Relaxed point defects in SiO2 (C2/c)

Each is one defect in a periodic cell, named by the atoms that it adds and removes. Nearby atoms may have rearranged, and its site needn't be the most stable one. Unless it was free, the lattice is the bulk crystal's, which may come from another functional.

Cu in place of one Si atom (CuO48Si23, charge +1, atomic moments summing to 1.9 μB), loosely relaxed in HSE06:
72
Lattice="0 -9.7343 0 5.4785 -4.8672 -6.7682 8.3071 0 6.8049" pbc="T T T"
O 5.135 -13.46 -5.645
O 5.359 -8.635 -5.474
O 7.17 -11.491 -5.351
O 7.826 -9.194 -4.542
O 7.921 -14.205 -4.43
Si 8.201 -6.123 -4.352
Si 8.218 -10.738 -4.305
O 4.605 -10.559 -3.902
O 4.573 -5.642 -3.843
O 7.806 -6.54 -2.862
O 7.882 -11.275 -2.842
Si 4.207 -11.022 -2.415
O 2.597 -10.994 -2.309
Si 4.213 -6.082 -2.321
O 4.692 -2.801 -2.172
O 9.531 -13.226 -2.059
O 9.476 -8.437 -2.08
O 4.609 -7.624 -2.113
O 2.637 -5.884 -2.066
Si 8.308 -12.282 -1.639
Si 8.249 -7.496 -1.624
Si 1.383 -4.972 -1.629
O 11.956 -12.494 -1.275
O 4.93 -10.078 -1.317
O 11.858 -7.642 -1.265
O 5.08 -5.206 -1.281
O 7.066 -3.497 -1.291
O 6.986 -8.413 -1.227
Si 12.333 -6.126 -1.071
Si 5.486 -3.666 -1.06
Si 12.359 -10.956 -1.02
Si 5.389 -8.558 -1.044
O 2.032 -9.295 -0.501
O 8.747 -11.379 -0.389
O 8.726 -6.552 -0.407
O 1.855 -4.038 -0.393
O 5.094 -3.216 0.431
O 11.953 -10.496 0.468
O 4.981 -8.127 0.46
O 12.003 -5.678 0.453
Cu 1.538 -8.236 0.765
Si 8.342 -10.935 1.099
Si 8.317 -6.107 1.088
Si 1.456 -3.556 1.09
O 6.728 -6.283 1.238
O 6.75 -11.071 1.295
O 8.79 -9.408 1.318
O 1.811 -1.993 1.311
O 8.684 -4.561 1.36
Si 12.424 -9.584 1.711
Si 5.478 -7.181 1.673
Si 12.287 -4.789 1.747
Si 5.532 -2.305 1.684
O 4.247 -6.194 2.05
O 4.279 -1.379 2.105
O 9.105 -11.853 2.191
O 11.195 -8.65 2.163
O 9.146 -6.981 2.173
O 11.072 -3.871 2.193
Si 9.605 -8.51 2.383
Si 9.489 -3.658 2.432
O 5.918 -8.09 2.921
O 5.931 -3.249 2.926
O 9.253 -8.983 3.888
O 9.167 -4.061 3.954
Si 5.628 -8.516 4.443
Si 5.587 -3.692 4.435
O 6.08 -5.209 4.65
O 6.059 -0.318 4.661
Si 9.711 -10.049 5.002
O 8.442 -1.171 5.473
O 8.486 -5.952 5.611

Cu in place of one Si atom (CuO48Si23, atomic moments summing to 2.8 μB), loosely relaxed in HSE06:
72
Lattice="0 -9.7343 0 5.4785 -4.8672 -6.7682 8.3071 0 6.8049" pbc="T T T"
O 5.18 -13.467 -5.665
O 5.361 -8.637 -5.47
Si 4.121 -9.583 -5.08
O 7.806 -9.302 -4.616
O 7.727 -14.226 -4.424
Si 8.213 -10.85 -4.386
Si 8.163 -6.057 -4.374
O 4.584 -10.54 -3.869
O 4.584 -5.63 -3.842
O 7.821 -11.348 -2.909
O 7.824 -6.57 -2.886
Si 4.187 -10.991 -2.378
Si 4.212 -6.072 -2.334
O 2.578 -10.935 -2.236
O 9.508 -13.235 -2.099
O 9.495 -8.448 -2.067
O 4.633 -7.608 -2.112
O 2.629 -5.902 -2.101
O 4.662 -2.771 -2.129
Si 8.272 -12.298 -1.681
Si 8.258 -7.506 -1.65
Si 1.377 -4.989 -1.669
O 11.9 -12.475 -1.258
O 4.931 -10.055 -1.288
O 11.89 -7.627 -1.267
O 5.034 -5.19 -1.259
O 7.042 -3.502 -1.251
O 7.001 -8.424 -1.236
Si 12.353 -10.951 -1.02
Si 5.404 -8.536 -1.034
Si 12.319 -6.103 -0.999
Si 5.458 -3.655 -1.036
O 2.091 -9.123 -0.524
O 8.713 -11.366 -0.443
O 8.719 -6.567 -0.421
O 1.816 -4.037 -0.44
O 11.973 -10.492 0.475
O 5.036 -8.091 0.471
O 11.911 -5.724 0.514
O 5.067 -3.206 0.46
Cu 1.454 -8.448 0.998
Si 8.333 -10.948 1.062
Si 8.345 -6.113 1.077
Si 1.463 -3.583 1.066
O 1.858 -6.708 1.214
O 6.743 -11.072 1.281
O 8.794 -9.428 1.307
O 6.757 -6.249 1.276
O 8.764 -4.579 1.314
O 1.858 -2.038 1.291
Si 5.515 -7.171 1.707
Si 12.362 -4.754 1.722
Si 5.501 -2.271 1.7
O 9.114 -11.872 2.134
O 4.266 -1.332 2.119
O 11.185 -8.663 2.172
O 9.144 -7.004 2.166
O 4.309 -6.205 2.155
O 11.137 -3.821 2.174
Si 9.595 -8.533 2.388
Si 9.551 -3.663 2.388
O 5.97 -8.113 2.933
O 5.935 -3.214 2.934
O 9.22 -8.988 3.888
O 9.194 -4.071 3.902
Si 5.615 -8.52 4.449
Si 5.603 -3.671 4.44
O 6.087 -5.189 4.655
O 6.055 -0.312 4.701
Si 9.699 -9.969 5.077
O 8.467 -5.955 5.554
O 8.435 -1.085 5.583

Cu in place of one Si atom (CuO48Si23, charge -1, atomic moments summing to 1.9 μB), loosely relaxed in HSE06:
72
Lattice="0 -9.7343 0 5.4785 -4.8672 -6.7682 8.3071 0 6.8049" pbc="T T T"
O 5.193 -13.537 -5.733
O 5.381 -8.641 -5.439
Si 4.14 -9.591 -5.07
O 7.871 -9.195 -4.559
O 7.794 -14.153 -4.418
Si 8.231 -10.776 -4.389
Si 8.148 -5.973 -4.377
O 4.563 -5.652 -3.866
O 4.585 -10.538 -3.849
O 7.869 -11.261 -2.885
O 7.83 -6.548 -2.89
Si 4.155 -10.997 -2.37
Si 4.215 -6.065 -2.355
O 2.549 -10.987 -2.276
O 9.523 -13.215 -2.08
O 9.463 -8.468 -2.064
O 4.612 -7.605 -2.116
O 2.643 -5.867 -2.08
O 4.656 -2.769 -2.118
Si 8.282 -12.269 -1.705
Si 8.231 -7.504 -1.668
Si 1.395 -4.96 -1.635
O 11.927 -12.479 -1.278
O 4.892 -10.051 -1.277
O 11.843 -7.649 -1.27
O 5.069 -5.193 -1.29
O 7.051 -3.474 -1.278
O 6.967 -8.413 -1.245
Si 5.474 -3.656 -1.052
Si 12.367 -10.959 -1.014
Si 5.368 -8.531 -1.03
Si 12.301 -6.131 -0.997
O 2.025 -9.149 -0.563
O 8.715 -11.377 -0.431
O 8.709 -6.589 -0.42
O 1.823 -4.004 -0.408
O 11.991 -10.498 0.481
O 5.02 -8.062 0.473
O 11.873 -5.782 0.513
O 5.09 -3.231 0.452
Cu 1.493 -8.383 0.974
Si 8.329 -10.967 1.069
Si 8.352 -6.137 1.083
Si 1.487 -3.546 1.108
O 6.741 -11.099 1.299
O 8.791 -9.443 1.29
O 1.921 -6.643 1.257
O 6.766 -6.265 1.285
O 8.765 -4.605 1.338
O 1.828 -1.986 1.306
Si 5.498 -7.152 1.718
Si 12.396 -4.76 1.668
Si 5.483 -2.291 1.704
O 9.116 -11.894 2.129
O 11.143 -3.852 2.149
O 4.252 -1.359 2.113
O 11.183 -8.687 2.166
O 9.146 -7.034 2.169
O 4.35 -6.137 2.192
Si 9.592 -8.567 2.388
Si 9.573 -3.68 2.394
O 5.957 -8.124 2.924
O 5.914 -3.242 2.935
O 9.19 -9.058 3.86
O 9.217 -4.058 3.918
Si 5.621 -8.525 4.447
Si 5.569 -3.697 4.439
O 6.072 -5.207 4.669
O 6.041 -0.321 4.708
Si 9.681 -10.011 5.086
O 8.408 -1.168 5.53
O 8.473 -5.924 5.551

Cu in place of one Si atom (CuO48Si23, charge -2, atomic moments summing to 1 μB), loosely relaxed in HSE06:
72
Lattice="0 -9.7343 0 5.4785 -4.8672 -6.7682 8.3071 0 6.8049" pbc="T T T"
O 5.107 -13.42 -5.824
O 5.39 -8.619 -5.419
Si 4.157 -9.59 -5.085
O 7.897 -9.155 -4.507
O 7.967 -14.099 -4.396
Si 8.123 -10.778 -4.392
Si 8.183 -5.907 -4.355
O 4.574 -10.547 -3.869
O 4.573 -5.575 -3.898
O 7.882 -11.246 -2.85
O 7.847 -6.522 -2.869
Si 4.15 -11.023 -2.398
Si 4.238 -6.036 -2.405
O 2.546 -11.06 -2.334
O 4.624 -7.589 -2.188
O 2.672 -5.831 -2.074
O 4.686 -2.78 -2.118
O 9.545 -13.223 -2.017
O 9.485 -8.445 -2.036
Si 8.298 -12.271 -1.696
Si 1.432 -10.044 -1.692
Si 8.229 -7.496 -1.669
Si 1.419 -4.941 -1.599
O 11.957 -12.469 -1.349
O 4.9 -10.055 -1.332
O 6.963 -8.423 -1.282
O 11.86 -7.638 -1.265
O 5.104 -5.209 -1.31
O 7.076 -3.481 -1.252
Si 5.358 -8.531 -1.094
Si 5.498 -3.673 -1.056
Si 12.4 -10.967 -1.022
Si 12.331 -6.119 -0.991
O 2.14 -9.278 -0.54
O 8.726 -11.374 -0.418
O 8.661 -6.608 -0.38
O 1.841 -3.987 -0.369
O 5.008 -8.066 0.404
O 12.005 -10.487 0.46
O 11.875 -5.765 0.507
O 5.105 -3.273 0.453
Cu 1.534 -8.323 0.918
Si 8.319 -10.983 1.079
Si 8.296 -6.163 1.122
Si 1.506 -3.519 1.155
O 6.731 -11.124 1.283
O 8.779 -9.464 1.322
O 1.646 -6.514 1.341
O 6.707 -6.283 1.32
O 8.701 -4.633 1.399
O 1.836 -1.96 1.358
Si 12.406 -4.672 1.616
Si 5.419 -7.184 1.687
Si 5.49 -2.332 1.708
O 9.077 -11.917 2.146
O 11.183 -8.69 2.136
O 4.233 -6.203 2.114
O 4.271 -1.423 2.14
O 9.105 -7.065 2.195
O 11.09 -3.873 2.155
Si 9.598 -8.587 2.41
Si 9.539 -3.698 2.426
O 5.885 -8.162 2.886
O 5.943 -3.276 2.938
O 9.238 -9.071 3.888
O 9.21 -4.041 3.963
Si 5.623 -8.538 4.428
Si 5.587 -3.693 4.453
O 6.089 -5.202 4.677
O 6.07 -0.325 4.693
O 8.502 -5.924 5.545
O 8.431 -1.185 5.513

Cu in place of one Si atom (CuO48Si23, charge -3), relaxed in HSE06:
72
Lattice="0 -9.7343 0 5.4785 -4.8672 -6.7682 8.3071 0 6.8049" pbc="T T T"
O 5.192 -13.443 -5.68
O 5.394 -8.643 -5.383
Si 4.166 -9.616 -5.055
Si 8.109 -10.794 -4.565
O 7.933 -9.132 -4.501
Si 8.132 -5.975 -4.308
O 7.899 -14.189 -4.171
O 4.539 -5.654 -3.863
O 4.566 -10.574 -3.835
O 7.818 -11.282 -3.008
O 7.795 -6.683 -2.865
Si 4.099 -11.032 -2.366
Si 4.227 -6.07 -2.36
O 2.503 -11.005 -2.299
O 4.645 -7.613 -2.124
O 4.58 -2.809 -2.085
O 9.522 -13.166 -1.987
O 9.517 -8.478 -1.962
O 2.672 -5.821 -2.036
Si 8.229 -12.236 -1.792
Si 1.458 -9.896 -1.631
Si 8.214 -7.584 -1.638
Si 1.415 -4.931 -1.582
O 11.948 -12.475 -1.296
O 4.902 -10.109 -1.297
O 11.922 -7.61 -1.279
O 5.109 -5.224 -1.287
O 7.023 -3.447 -1.309
O 6.966 -8.522 -1.227
Si 5.462 -3.675 -1.059
Si 12.406 -10.972 -0.999
Si 5.349 -8.585 -1.044
Si 12.357 -6.076 -0.963
O 2.227 -9.037 -0.614
O 8.597 -11.301 -0.507
O 8.632 -6.63 -0.39
O 1.795 -3.879 -0.419
O 12.011 -10.5 0.484
O 5.054 -8.136 0.465
O 11.887 -5.763 0.536
O 5.116 -3.284 0.465
O 1.732 -6.214 0.945
Si 8.288 -10.985 1.032
Si 8.303 -6.181 1.116
Si 1.511 -3.542 1.15
O 6.708 -11.117 1.322
O 8.781 -9.477 1.298
Cu 1.77 -8.119 1.256
O 6.723 -6.306 1.347
O 1.807 -1.966 1.348
O 8.701 -4.65 1.378
Si 5.423 -7.192 1.708
Si 12.448 -4.683 1.666
Si 5.468 -2.342 1.726
O 9.081 -11.946 2.052
O 11.182 -8.721 2.148
O 4.257 -6.173 2.078
O 9.141 -7.075 2.165
O 11.096 -3.897 2.167
O 4.235 -1.456 2.158
Si 9.595 -8.606 2.403
Si 9.547 -3.715 2.407
O 5.875 -8.138 2.938
O 5.93 -3.286 2.956
O 9.183 -9.059 3.865
O 9.21 -4.048 3.943
Si 5.597 -8.521 4.474
Si 5.613 -3.687 4.485
O 6.087 -5.204 4.707
O 6.028 -0.312 4.735
O 8.482 -5.906 5.505
O 8.449 -1.06 5.574
